Relaxed structures: Ia-3 Lu2O3(110) on P-43m Cu3NbSe4(110)

2 cells of Lu2O3(110) on 3 of Cu3NbSe4(110), with [001] along [1-11]; the film is strained by −4.9% and −4.9% in the plane and +4.8% along its normal. The learned potential PET-MAD placed the film on the substrate, for up to three pairs of terminations. DFT then relaxed up to 6 Å on each side of the interface, with the rest of the substrate held and the rest of the film rigid, and the same atoms of each slab alone.

The interface (54 Cu, 80 Lu, 18 Nb, 120 O and 72 Se atoms), relaxed in r2SCAN+rVV10:
344
Lattice="5.6223 7.9511 0 -11.2445 7.9511 0 0 0 56" pbc="T T F"
Se -6.949 8.188 6.524
Se -1.326 8.188 6.524
Se 4.296 8.188 6.524
Cu -2.569 2.118 7.018
Cu -8.191 10.069 7.018
Cu -2.569 10.069 7.018
Cu 0.006 0.035 8.541
Se -4.226 5.998 8.495
Se 1.396 5.998 8.495
Nb -8.432 7.944 8.493
Nb -2.81 7.944 8.493
Nb 2.812 7.944 8.493
Cu -5.616 7.986 8.541
Cu 0.006 7.986 8.541
Se -4.226 13.949 8.495
Se 1.383 2.058 8.633
Se -4.239 10.009 8.633
Se 1.383 10.009 8.633
Se -1.397 3.978 10.509
Cu -2.863 5.951 10.49
Cu 2.759 5.951 10.49
Se -7.037 7.911 10.508
Se -1.414 7.911 10.508
Se 4.208 7.911 10.508
Se -7.019 11.929 10.509
Se -1.397 11.929 10.509
Cu -2.863 13.902 10.49
Cu -2.77 1.96 10.553
Cu -8.393 9.911 10.553
Cu -2.77 9.911 10.553
Se 1.397 1.975 12.505
Cu -5.622 3.976 12.505
Nb -2.811 3.975 12.505
Cu 0 3.975 12.505
Nb 2.811 3.975 12.505
Se -4.225 5.976 12.505
Se 1.397 5.976 12.505
Se -4.225 9.926 12.505
Se 1.397 9.926 12.505
Cu -5.622 11.927 12.505
Nb -2.811 11.927 12.505
Se -4.225 13.927 12.505
Cu -2.811 1.988 14.493
Se -1.397 3.975 14.505
Cu -8.433 5.963 14.493
Cu -2.811 5.963 14.493
Cu 2.811 5.963 14.493
Se -7.019 7.951 14.48
Se -1.397 7.951 14.48
Se 4.225 7.951 14.48
Cu -8.433 9.939 14.493
Cu -2.811 9.939 14.493
Se -7.019 11.927 14.505
Se -1.397 11.927 14.505
Cu 0 0 16.481
Se 1.397 2 16.481
Se -4.226 5.951 16.481
Se 1.397 5.951 16.481
Nb -8.433 7.951 16.481
Cu -5.622 7.951 16.481
Nb -2.811 7.951 16.481
Cu 0 7.951 16.481
Nb 2.811 7.951 16.481
Se -4.226 9.951 16.481
Se 1.397 9.951 16.481
Se -4.226 13.902 16.481
Cu -2.811 1.988 18.468
Se -1.397 3.975 18.456
Cu -8.433 5.963 18.468
Cu -2.811 5.963 18.468
Cu 2.811 5.963 18.468
Se -7.019 7.951 18.481
Se -1.397 7.951 18.481
Se 4.225 7.951 18.481
Cu -8.433 9.939 18.468
Cu -2.811 9.939 18.468
Se -7.019 11.927 18.456
Se -1.397 11.927 18.456
Se 1.397 1.975 20.456
Cu -5.622 3.976 20.456
Nb -2.811 3.975 20.456
Cu 0 3.975 20.456
Nb 2.811 3.976 20.456
Se -4.225 5.976 20.456
Se 1.397 5.976 20.456
Se -4.225 9.926 20.456
Se 1.397 9.926 20.456
Cu -5.622 11.927 20.456
Nb -2.811 11.927 20.456
Se -4.225 13.927 20.456
Cu -2.811 1.988 22.444
Cu -8.433 5.963 22.444
Cu -2.811 5.963 22.444
Cu 2.811 5.963 22.444
Se -7.019 7.951 22.432
Se -1.397 7.951 22.432
Se 4.225 7.951 22.432
Cu -8.433 9.939 22.444
Cu -2.811 9.939 22.444
Se -1.397 3.975 22.456
Se -7.019 11.927 22.456
Se -1.397 11.927 22.456
Cu 0 0 24.432
Se 1.397 2 24.432
Se -4.226 5.951 24.432
Se 1.397 5.951 24.432
Nb -8.433 7.951 24.432
Cu -5.622 7.951 24.432
Nb -2.811 7.951 24.432
Cu 0 7.951 24.432
Nb 2.811 7.951 24.432
Se -4.226 9.951 24.432
Se 1.397 9.951 24.432
Se -4.226 13.902 24.432
Se -1.364 3.933 26.348
Cu -8.365 9.929 26.323
Se -6.981 11.944 26.349
Se -1.483 12.069 26.295
Cu 2.829 5.943 26.438
Cu -2.716 5.961 26.428
Se 4.21 7.947 26.445
Se -6.99 7.955 26.42
Se -1.382 7.997 26.419
Cu 2.793 9.946 26.368
Cu -2.801 10.012 26.447
Cu -8.531 6.067 26.457
Cu -5.499 4.243 28.067
Se 1.219 10.039 28.184
Cu 0.013 3.675 28.349
Se -9.75 9.757 28.288
Nb -8.412 11.74 28.33
Cu -5.504 11.936 28.291
Nb -2.788 3.874 28.36
Nb -2.705 12.121 28.43
Se 1.328 5.782 28.534
Se -3.905 6.038 28.527
Se -3.985 10.063 28.568
Se -4.216 14.087 28.551
Se -1.039 12.453 30.135
Se -1.458 3.167 30.216
Se -6.883 11.553 30.233
Cu 2.744 5.355 30.423
Cu -8.161 6.354 30.383
Cu 0.601 6.498 30.621
O -7.43 7.706 31.706
Lu -2.761 5.823 31.925
O 1.054 7.915 31.863
Lu -5.639 13.882 31.947
O -4.84 5.646 32.008
O -0.62 5.806 32.054
O 3.417 5.896 32.057
O -3.614 13.595 32.149
O 1.382 2.184 32.16
Lu -5.306 7.782 32.164
O -1.565 10.002 32.184
Lu 0.25 3.835 32.31
Lu 3.121 8.06 32.322
Lu -2.669 11.686 32.301
Lu -7.886 9.689 32.431
O -3.192 7.724 32.487
O 5.247 7.838 32.502
Lu 0.44 9.832 32.507
O 2.601 10.047 32.548
O -5.708 9.818 32.557
Lu -8.022 6.691 33.639
Lu 0.436 6.782 33.706
O -1.6 12.646 33.848
O -0.655 2.908 33.921
O 1.217 4.776 33.938
O -2.875 5.118 33.916
O -5.78 13.07 33.881
Lu 0.504 1.122 33.975
Lu -5.137 5.171 34.036
Lu -2.383 9.002 33.967
O -3.49 10.812 33.983
Lu 3.273 5.185 34.095
O -5.953 7.202 34.134
O -8.686 8.605 34.147
O 2.5 7.277 34.212
O -0.297 8.658 34.182
O -7.691 11.052 34.178
Lu -5.54 10.911 34.35
O 0.744 11.071 34.266
Lu -2.715 3.007 34.392
O -3.214 7.863 35.618
O 5.248 7.882 35.593
Lu 0.17 4.044 35.688
O -0.371 6.201 35.695
Lu -2.637 11.97 35.671
O -3.173 14.128 35.672
Lu -2.532 5.884 35.946
O -6.057 9.558 35.9
O 2.383 9.568 35.921
Lu -8.151 9.812 35.936
Lu -5.328 13.835 35.923
O 1.006 2.155 35.977
Lu 0.27 9.819 35.959
O -1.819 10.094 35.999
O -4.686 5.547 36.171
O 3.753 5.551 36.175
Lu -5.245 7.676 36.213
Lu 3.211 7.698 36.243
O -1.844 3.886 36.301
O -4.677 11.836 36.273
Lu 0.432 0.786 37.546
Lu -2.379 8.737 37.546
O 0.873 4.481 37.695
O -8.631 8.611 37.694
O -0.197 8.611 37.694
O -7.557 11.026 37.678
O 0.877 11.026 37.678
O -1.938 12.432 37.695
Lu -2.679 2.666 37.831
Lu -8.384 6.524 37.829
Lu 0.049 6.524 37.829
Lu -5.49 10.617 37.831
O -2.154 6.619 37.966
O -6.335 6.989 37.97
O 2.098 6.989 37.97
O -4.415 8.804 37.986
O 4.018 8.804 37.986
O -4.965 14.57 37.966
Lu -5.487 4.974 38.118
Lu 2.946 4.974 38.118
O -1.834 3.852 39.404
Lu -8.338 9.864 39.442
Lu 0.096 9.864 39.442
O -4.645 11.803 39.404
O 0.699 1.729 39.495
O -2.112 9.68 39.495
Lu 0.284 3.873 39.727
O -4.386 5.948 39.676
O 4.047 5.948 39.676
Lu -5.338 7.849 39.729
Lu 3.095 7.849 39.729
Lu -2.528 11.824 39.727
O -6.295 9.749 39.784
O 2.139 9.749 39.784
Lu -2.341 5.831 40.014
O -0.132 6.016 39.96
Lu -5.152 13.782 40.014
O -2.943 13.967 39.96
O 2.4 3.894 40.052
O -0.411 11.845 40.052
Lu -2.377 2.772 41.338
Lu -5.188 10.723 41.338
O -6.262 6.892 41.473
O 2.171 6.892 41.473
O -4.343 8.708 41.488
O 4.091 8.708 41.488
O -8.529 9.078 41.491
O -0.096 9.078 41.491
Lu 0.517 1.221 41.626
Lu -5.19 5.078 41.627
Lu 3.244 5.078 41.627
Lu -2.294 9.172 41.626
O -0.305 3.266 41.761
O -3.121 4.67 41.78
O -2.049 7.086 41.763
O -3.116 11.217 41.761
O -5.932 12.621 41.78
O -4.861 15.037 41.763
Lu -8.302 6.958 41.911
Lu 0.132 6.958 41.911
O 2.408 3.888 43.2
Lu -5.429 8.014 43.235
Lu 3.004 8.014 43.235
O -0.404 11.84 43.2
O -5.989 10.158 43.289
O 2.444 10.158 43.289
O -0.421 5.595 43.469
Lu -2.531 5.861 43.523
Lu -8.149 9.836 43.522
Lu 0.285 9.836 43.522
O -3.232 13.546 43.469
Lu -5.342 13.812 43.523
O -4.64 6.127 43.579
O 3.793 6.127 43.579
O 0.936 1.562 43.756
Lu 0.372 3.706 43.81
O -7.464 7.833 43.847
O 0.969 7.833 43.847
O -1.875 9.513 43.756
Lu -2.439 11.657 43.81
Lu -5.203 4.738 45.159
Lu 3.23 4.738 45.159
O -3.015 4.629 45.272
O -1.905 7.06 45.259
O -4.731 8.458 45.27
O 3.703 8.458 45.27
O -5.826 12.58 45.272
O -4.716 15.011 45.259
Lu -2.767 2.543 45.42
Lu -8.274 6.638 45.449
Lu 0.159 6.638 45.449
Lu -5.578 10.494 45.42
O -0.706 3.005 45.58
O 1.195 4.804 45.617
O -7.791 10.56 45.612
O 0.642 10.56 45.612
O -3.518 10.956 45.58
O -1.616 12.755 45.617
Lu 0.154 1.018 45.703
Lu -2.658 8.969 45.703
Lu -2.683 5.873 47.02
O -7.425 7.85 47.041
O 1.008 7.851 47.041
Lu -5.494 13.825 47.02
O -4.905 5.705 47.088
O 3.528 5.705 47.088
Lu -5.311 7.868 47.34
Lu 3.122 7.868 47.34
O 1.228 1.964 47.357
O -0.642 5.806 47.385
O -1.583 9.915 47.357
O -3.453 13.757 47.385
Lu 0.252 3.881 47.493
Lu -2.559 11.832 47.493
O -2.895 2.113 47.571
O -3.201 7.853 47.615
O 5.233 7.853 47.615
O -5.706 10.064 47.571
Lu -7.959 9.827 47.795
Lu 0.474 9.827 47.795
Lu -7.858 6.789 48.903
Lu 0.575 6.789 48.903
O 1.34 4.819 49.006
O -1.471 12.77 49.006
Lu 0.448 1.031 49.117
O -2.855 5.139 49.057
Lu -2.363 8.982 49.117
O -5.666 13.091 49.057
Lu -5.072 5.229 49.181
Lu 3.362 5.229 49.181
O -0.597 2.772 49.314
O -5.784 7.292 49.34
O 2.65 7.292 49.34
O -3.408 10.723 49.314
Lu -2.641 3.138 49.399
O -7.534 11.084 49.444
Lu -5.452 11.089 49.399
O 0.9 11.084 49.444
O -8.858 8.509 49.473
O -0.425 8.509 49.473

The strained slab of Ia-3 Lu2O3(110) alone (80 Lu and 120 O atoms), relaxed in r2SCAN+rVV10:
200
Lattice="5.6223 7.9511 0 -11.2445 7.9511 0 0 0 30.72" pbc="T T F"
O -7.394 7.835 6.612
O 1.04 7.835 6.612
O -4.904 5.705 6.7
O 3.53 5.706 6.7
O 1.356 2.164 6.767
O -0.758 5.615 6.774
Lu -2.81 5.908 6.776
O -1.455 10.115 6.767
O -3.569 13.566 6.774
Lu -5.621 13.859 6.777
Lu -5.358 7.875 6.984
Lu 3.075 7.875 6.984
Lu 0.205 3.793 7.06
Lu -2.606 11.744 7.06
Lu -7.926 9.745 7.221
Lu 0.507 9.745 7.221
O -5.732 9.992 7.177
O 2.701 9.992 7.177
O -3.2 7.815 7.262
O 5.233 7.815 7.261
Lu -8.052 6.73 8.302
Lu 0.382 6.73 8.301
O 1.201 4.734 8.613
O -1.61 12.685 8.613
Lu 0.461 1.089 8.735
O -0.654 2.883 8.678
O -2.94 5.112 8.679
Lu -2.35 9.04 8.735
O -3.465 10.834 8.678
O -5.752 13.063 8.679
Lu -5.166 5.166 8.768
Lu 3.267 5.166 8.768
O -5.952 7.213 8.91
O 2.481 7.213 8.91
O -8.733 8.626 8.896
O -0.3 8.626 8.896
O -7.681 11.047 8.961
O 0.753 11.047 8.961
Lu -2.717 2.971 9.08
Lu -5.529 10.922 9.08
O -3.204 7.871 10.338
O 5.229 7.871 10.338
Lu 0.168 4.047 10.415
O -0.382 6.185 10.416
Lu -2.643 11.998 10.415
O -3.193 14.136 10.416
O -6.052 9.556 10.628
O 2.382 9.556 10.628
O 0.996 2.153 10.726
Lu -2.535 5.872 10.685
Lu -8.157 9.803 10.681
Lu 0.276 9.803 10.681
O -1.815 10.104 10.726
Lu -5.346 13.823 10.685
O -4.699 5.539 10.903
O 3.734 5.539 10.903
O -1.858 3.869 11.011
Lu -5.246 7.672 10.953
Lu 3.187 7.672 10.953
O -4.669 11.82 11.011
Lu 0.426 0.78 12.279
Lu -2.385 8.731 12.279
O 0.867 4.476 12.428
O -8.637 8.605 12.427
O -0.204 8.605 12.427
O -7.563 11.021 12.411
O 0.87 11.021 12.411
O -1.944 12.427 12.428
Lu -2.686 2.661 12.564
Lu -8.391 6.519 12.562
Lu 0.043 6.519 12.562
Lu -5.497 10.612 12.564
O -2.16 6.613 12.699
O -6.342 6.983 12.703
O 2.092 6.983 12.703
O -4.422 8.798 12.719
O 4.011 8.798 12.719
O -4.971 14.564 12.699
Lu -5.494 4.969 12.851
Lu 2.94 4.969 12.851
O -1.84 3.846 14.137
O -4.652 11.797 14.137
O 0.692 1.724 14.229
O -2.119 9.675 14.229
Lu -8.344 9.859 14.175
Lu 0.089 9.859 14.175
O -4.392 5.943 14.409
O 4.041 5.943 14.409
Lu 0.277 3.868 14.46
Lu -5.344 7.843 14.462
Lu 3.089 7.843 14.462
O -6.301 9.744 14.517
O 2.132 9.744 14.517
Lu -2.534 11.819 14.46
Lu -2.348 5.825 14.747
O -0.139 6.011 14.693
Lu -5.159 13.776 14.747
O -2.95 13.962 14.693
O 2.393 3.888 14.785
O -0.418 11.839 14.785
Lu -2.383 2.767 16.071
Lu -5.195 10.718 16.071
O -6.269 6.886 16.206
O 2.164 6.886 16.206
O -4.349 8.703 16.221
O 4.084 8.703 16.221
O -8.536 9.073 16.224
O -0.103 9.073 16.224
Lu 0.51 1.216 16.359
Lu -5.196 5.072 16.36
Lu 3.237 5.072 16.36
Lu -2.301 9.167 16.359
O -0.311 3.26 16.494
O -3.127 4.665 16.513
O -2.056 7.08 16.496
O -3.122 11.211 16.494
O -5.938 12.616 16.513
O -4.867 15.032 16.496
Lu -8.308 6.952 16.644
Lu 0.125 6.952 16.644
O 2.401 3.883 17.933
O -0.41 11.834 17.933
Lu -5.436 8.009 17.968
Lu 2.997 8.009 17.968
O -5.996 10.153 18.021
O 2.437 10.153 18.021
O -0.427 5.589 18.202
O -3.238 13.54 18.202
Lu -2.537 5.856 18.256
O -4.646 6.122 18.312
O 3.787 6.122 18.312
Lu -8.155 9.831 18.255
Lu 0.278 9.831 18.255
Lu -5.349 13.807 18.256
O 0.93 1.557 18.489
Lu 0.366 3.701 18.543
O -1.882 9.508 18.489
Lu -2.445 11.652 18.543
O -7.471 7.828 18.58
O 0.962 7.828 18.58
Lu -5.21 4.733 19.892
Lu 3.223 4.733 19.892
O -3.022 4.624 20.005
O -1.912 7.054 19.992
O -4.737 8.452 20.003
O 3.696 8.452 20.003
O -5.833 12.575 20.005
O -4.723 15.006 19.992
Lu -2.774 2.538 20.154
Lu -8.281 6.632 20.182
Lu 0.152 6.632 20.182
Lu -5.585 10.489 20.154
O -0.713 3 20.313
O -7.798 10.554 20.345
O 0.635 10.554 20.345
O -3.524 10.951 20.313
Lu 0.147 1.013 20.436
O 1.189 4.799 20.351
Lu -2.664 8.964 20.436
O -1.622 12.75 20.351
O -4.912 5.7 21.822
O 3.521 5.7 21.822
Lu -2.689 5.868 21.753
O -7.431 7.845 21.774
O 1.002 7.845 21.774
Lu -5.501 13.819 21.753
O 1.222 1.959 22.09
O -0.648 5.8 22.118
Lu -5.317 7.863 22.074
Lu 3.116 7.863 22.074
O -1.589 9.91 22.09
O -3.459 13.751 22.118
Lu 0.245 3.876 22.226
Lu -2.566 11.826 22.226
O -2.901 2.107 22.303
O -3.207 7.847 22.348
O 5.226 7.848 22.348
O -5.713 10.058 22.303
Lu -7.965 9.822 22.528
Lu 0.468 9.822 22.528
Lu -7.865 6.784 23.636
Lu 0.568 6.784 23.636
O 1.334 4.813 23.739
O -1.478 12.764 23.739
Lu 0.442 1.025 23.85
O -2.862 5.134 23.79
Lu -2.369 8.976 23.85
O -5.673 13.085 23.79
Lu -5.078 5.223 23.914
Lu 3.355 5.223 23.914
O -0.603 2.767 24.047
O -3.414 10.718 24.047
Lu -2.647 3.133 24.132
O -5.79 7.286 24.073
O 2.643 7.286 24.073
Lu -5.458 11.084 24.132
O -8.864 8.504 24.206
O -0.431 8.504 24.206
O -7.54 11.079 24.177
O 0.893 11.079 24.177

The interface (54 Cu, 80 Lu, 18 Nb, 120 O and 72 Se atoms), relaxed in r2SCAN+rVV10:
344
Lattice="5.6223 7.9511 0 -11.2445 7.9511 0 0 0 57.6" pbc="T T F"
Se -6.949 8.188 7.277
Se -1.326 8.188 7.277
Se 4.296 8.188 7.277
Cu -2.569 2.118 7.771
Cu -8.191 10.069 7.771
Cu -2.569 10.069 7.771
Se -4.226 5.998 9.248
Se 1.396 5.998 9.248
Nb -8.432 7.944 9.247
Nb -2.81 7.944 9.247
Nb 2.812 7.944 9.247
Se -4.226 13.949 9.248
Cu 0.006 0.035 9.295
Cu -5.616 7.986 9.295
Cu 0.006 7.986 9.295
Se 1.383 2.058 9.386
Se -4.239 10.009 9.386
Se 1.383 10.009 9.386
Cu -2.863 5.951 11.243
Cu 2.759 5.951 11.243
Cu -2.863 13.902 11.243
Cu -2.77 1.96 11.306
Se -1.397 3.978 11.262
Se -7.037 7.911 11.261
Se -1.414 7.911 11.261
Se 4.208 7.911 11.261
Cu -8.393 9.911 11.306
Cu -2.77 9.911 11.306
Se -7.019 11.929 11.262
Se -1.397 11.929 11.262
Se 1.397 1.975 13.258
Cu -5.622 3.976 13.258
Nb -2.811 3.975 13.258
Cu 0 3.975 13.258
Nb 2.811 3.975 13.258
Se -4.225 5.976 13.258
Se 1.397 5.976 13.258
Se -4.225 9.926 13.258
Se 1.397 9.926 13.258
Cu -5.622 11.927 13.258
Nb -2.811 11.927 13.258
Se -4.225 13.927 13.258
Cu -2.811 1.988 15.246
Cu -8.433 5.963 15.246
Cu -2.811 5.963 15.246
Cu 2.811 5.963 15.246
Se -7.019 7.951 15.234
Se -1.397 7.951 15.234
Se 4.225 7.951 15.234
Cu -8.433 9.939 15.246
Cu -2.811 9.939 15.246
Se -1.397 3.975 15.259
Se -7.019 11.927 15.259
Se -1.397 11.927 15.259
Cu 0 0 17.234
Se 1.397 2 17.234
Se -4.226 5.951 17.234
Se 1.397 5.951 17.234
Nb -8.433 7.951 17.234
Cu -5.622 7.951 17.234
Nb -2.811 7.951 17.234
Cu 0 7.951 17.234
Nb 2.811 7.951 17.234
Se -4.226 9.951 17.234
Se 1.397 9.951 17.234
Se -4.226 13.902 17.234
Cu -2.811 1.988 19.222
Se -1.397 3.975 19.209
Cu -8.433 5.963 19.222
Cu -2.811 5.963 19.222
Cu 2.811 5.963 19.222
Se -7.019 7.951 19.234
Se -1.397 7.951 19.234
Se 4.225 7.951 19.234
Cu -8.433 9.939 19.222
Cu -2.811 9.939 19.222
Se -7.019 11.927 19.209
Se -1.397 11.927 19.209
Se 1.397 1.975 21.209
Cu -5.622 3.976 21.209
Nb -2.811 3.975 21.209
Cu 0 3.975 21.209
Nb 2.811 3.976 21.209
Se -4.225 5.976 21.209
Se 1.397 5.976 21.209
Se -4.225 9.926 21.209
Se 1.397 9.926 21.209
Cu -5.622 11.927 21.209
Nb -2.811 11.927 21.209
Se -4.225 13.927 21.209
Cu -2.811 1.988 23.197
Se -1.397 3.975 23.21
Cu -8.433 5.963 23.197
Cu -2.811 5.963 23.197
Cu 2.811 5.963 23.197
Se -7.019 7.951 23.185
Se -1.397 7.951 23.185
Se 4.225 7.951 23.185
Cu -8.433 9.939 23.197
Cu -2.811 9.939 23.197
Se -7.019 11.927 23.21
Se -1.397 11.927 23.21
Cu 0 0 25.185
Se 1.397 2 25.185
Se -4.226 5.951 25.185
Se 1.397 5.951 25.185
Nb -8.433 7.951 25.185
Cu -5.622 7.951 25.185
Nb -2.811 7.951 25.185
Cu 0 7.951 25.185
Nb 2.811 7.951 25.185
Se -4.226 9.951 25.185
Se 1.397 9.951 25.185
Se -4.226 13.902 25.185
Se -1.332 11.816 27.036
Se -7.028 12.037 27.031
Se -1.408 4.041 27.109
Cu 2.809 6.037 27.124
Cu -2.835 9.87 27.101
Cu -2.749 2.012 27.157
Cu -8.281 5.918 27.156
Cu -2.893 5.971 27.247
Se -1.414 7.922 27.2
Se -7.004 7.985 27.172
Se 4.266 7.98 27.164
Cu -8.42 10.018 27.198
Se -4.452 9.972 28.943
Cu -5.482 12.176 28.894
Cu 0.132 4.117 28.982
Nb -2.768 11.699 29.016
Nb 2.914 4.218 29.123
Se 1.431 6.185 29.094
Cu 0.102 11.679 29.053
Nb -2.689 3.954 29.204
Se 1.663 9.831 29.279
Se -9.657 10.131 29.283
Se -4.268 5.84 29.372
Se -3.735 13.942 29.366
Se -1.372 10.964 30.831
Se -6.753 12.604 30.887
Cu -2.045 13.347 30.931
Se -1.115 4.068 31.032
Cu 2.783 6.447 31.087
Cu -3.177 5.36 31.47
O 3.25 7.883 32.404
Lu 2.534 9.9 32.546
O -7.126 5.927 32.668
O 1.421 5.883 32.7
Lu -5.817 9.907 32.692
O -5.087 7.946 32.776
O -9.363 8.294 32.814
O -0.845 8.258 32.794
Lu -0.239 0.38 32.944
O -3.941 3.848 32.883
Lu -3.005 8.395 32.894
Lu -5.944 4.245 33.07
Lu 2.527 4.174 33.082
O -2.77 6.308 33.106
O -3.892 10.364 33.104
Lu -0.594 6.18 33.165
O -1.258 2.231 33.31
Lu -3.537 14.16 33.276
O -5.653 14.274 33.266
O -6.8 11.538 33.453
Lu 2.279 7.169 34.336
Lu -6.162 7.173 34.412
O 1.719 9.311 34.446
O 1.623 3.016 34.488
O -1.126 10.974 34.492
O -6.704 9.231 34.566
O -1.132 4.758 34.705
Lu -3.225 4.982 34.74
O -5.359 5.265 34.826
Lu -8.884 8.986 34.778
Lu -0.447 8.964 34.752
O -3.978 12.698 34.773
Lu -6.083 12.953 34.83
O 3.007 5.287 34.85
O 0.267 6.975 35.044
O -2.613 8.662 34.994
O 0.207 0.708 35.054
Lu -0.396 2.843 35.128
O -8.226 6.971 35.063
Lu -3.181 10.812 35.087
Lu 2.512 3.89 36.423
Lu -0.283 11.839 36.418
O -3.74 3.771 36.517
O -2.659 6.183 36.493
O -5.489 7.577 36.52
O 2.93 7.598 36.484
Lu 2.134 9.621 36.643
O -6.577 11.716 36.594
O -5.466 14.145 36.57
Lu -0.587 5.797 36.66
Lu -6.297 9.634 36.667
Lu -3.411 13.736 36.688
O -8.495 9.733 36.813
O -0.049 9.725 36.8
O -4.244 10.088 36.816
O -2.321 11.932 36.842
O -1.457 2.142 36.857
O 0.474 3.994 36.852
Lu -3.419 8.078 36.95
Lu 5.009 8.08 36.971
O -8.18 6.969 38.241
O 0.253 6.969 38.241
O -5.648 4.846 38.333
O 2.785 4.846 38.333
Lu -3.44 5.031 38.279
Lu -6.251 12.982 38.279
O 0.512 1.115 38.514
O -2.299 9.066 38.514
Lu -0.44 3.015 38.567
O -1.397 4.916 38.622
Lu -6.063 6.99 38.565
Lu 2.37 6.99 38.565
Lu -3.251 10.966 38.567
O -4.208 12.867 38.622
O -6.479 9.134 38.798
O 1.955 9.134 38.798
O -3.947 7.011 38.889
O 4.487 7.011 38.889
Lu -8.688 8.948 38.852
Lu -0.254 8.948 38.852
Lu -0.29 5.89 40.176
Lu -3.101 13.841 40.176
O -1.364 2.058 40.311
O 0.555 3.874 40.326
O -3.631 4.244 40.328
O -4.175 10.009 40.311
O -2.256 11.825 40.326
O -6.442 12.195 40.328
Lu -0.292 0.244 40.464
Lu -5.83 4.338 40.463
Lu 2.604 4.338 40.463
Lu -3.103 8.195 40.464
O -6.651 6.383 40.599
O 1.782 6.383 40.599
O -9.467 7.787 40.618
O -1.034 7.787 40.618
O -8.396 10.203 40.6
O 0.037 10.203 40.6
Lu -6.215 10.075 40.748
Lu 2.219 10.075 40.748
O -3.939 7.006 42.038
O 4.494 7.006 42.038
Lu -0.531 3.181 42.073
O -1.091 5.325 42.126
Lu -3.343 11.132 42.073
O -3.903 13.276 42.126
O -6.767 8.712 42.307
O 1.666 8.712 42.307
O 0.258 1.293 42.417
Lu -3.251 5.003 42.36
Lu -8.877 8.978 42.36
Lu -0.444 8.978 42.36
O -2.553 9.245 42.417
Lu -6.062 12.954 42.36
O -5.41 4.68 42.594
O 3.023 4.68 42.594
Lu -5.974 6.823 42.648
Lu 2.459 6.823 42.648
O -2.566 3 42.684
O -5.378 10.951 42.684
Lu -3.103 7.879 43.972
Lu 5.33 7.879 43.972
O 0.149 3.623 44.122
O -9.355 7.753 44.12
O -0.922 7.753 44.12
O -8.281 10.168 44.104
O 0.152 10.168 44.104
O -2.662 11.574 44.122
Lu -0.675 5.666 44.256
Lu -6.215 9.759 44.257
Lu 2.219 9.759 44.257
Lu -3.486 13.617 44.256
O -2.878 5.76 44.393
O -7.059 6.13 44.396
O 1.374 6.13 44.396
O -5.14 7.945 44.412
O 3.294 7.945 44.412
O -5.689 13.711 44.393
Lu 2.222 4.116 44.544
Lu -0.589 12.067 44.544
O -2.546 3.012 45.814
O -5.357 10.963 45.814
O -0.026 0.845 45.946
O -2.837 8.796 45.946
Lu -9.071 8.998 45.9
Lu -0.638 8.998 45.9
O -5.11 5.108 46.108
O 3.323 5.108 46.108
Lu -0.428 3.029 46.159
Lu -6.099 6.975 46.174
Lu 2.335 6.975 46.174
O -7.017 8.893 46.208
O 1.416 8.893 46.208
Lu -3.239 10.98 46.159
Lu -3.043 4.989 46.437
O -0.827 5.187 46.434
Lu -5.855 12.94 46.437
O -3.639 13.138 46.434
O 1.69 3.046 46.514
O -1.121 10.997 46.514
Lu -5.908 9.831 47.772
Lu 2.525 9.831 47.772
O -5.059 7.839 47.891
O 3.374 7.839 47.891
O -7.002 6.057 47.987
O 1.432 6.057 47.987
O -9.232 8.217 47.975
O -0.799 8.217 47.975
Lu -0.193 0.306 48.118
Lu -5.952 4.247 48.145
Lu 2.482 4.246 48.145
Lu -3.004 8.257 48.118
O -1.005 2.415 48.191
O -3.886 3.79 48.15
O -3.816 10.367 48.191
O -6.697 11.741 48.15
O -2.731 6.153 48.29
O -5.542 14.104 48.29
Lu -0.574 6.058 48.642
Lu -3.386 14.009 48.642
O 1.641 3.067 49.669
Lu -6.172 7.198 49.685
Lu 2.261 7.198 49.685
O -6.656 9.374 49.723
O 1.777 9.374 49.723
O -1.171 11.018 49.669
Lu -3.302 4.835 49.824
Lu -6.113 12.786 49.824
Lu -8.809 9.007 49.918
Lu -0.376 9.007 49.918
Lu -0.305 2.774 50.127
O -5.198 5.444 50.136
O 3.235 5.444 50.136
Lu -3.116 10.725 50.127
O 0.211 0.722 50.196
O -1.264 4.622 50.2
O -2.6 8.673 50.196
O -4.075 12.573 50.2
O -8.147 7.066 50.306
O 0.286 7.066 50.306
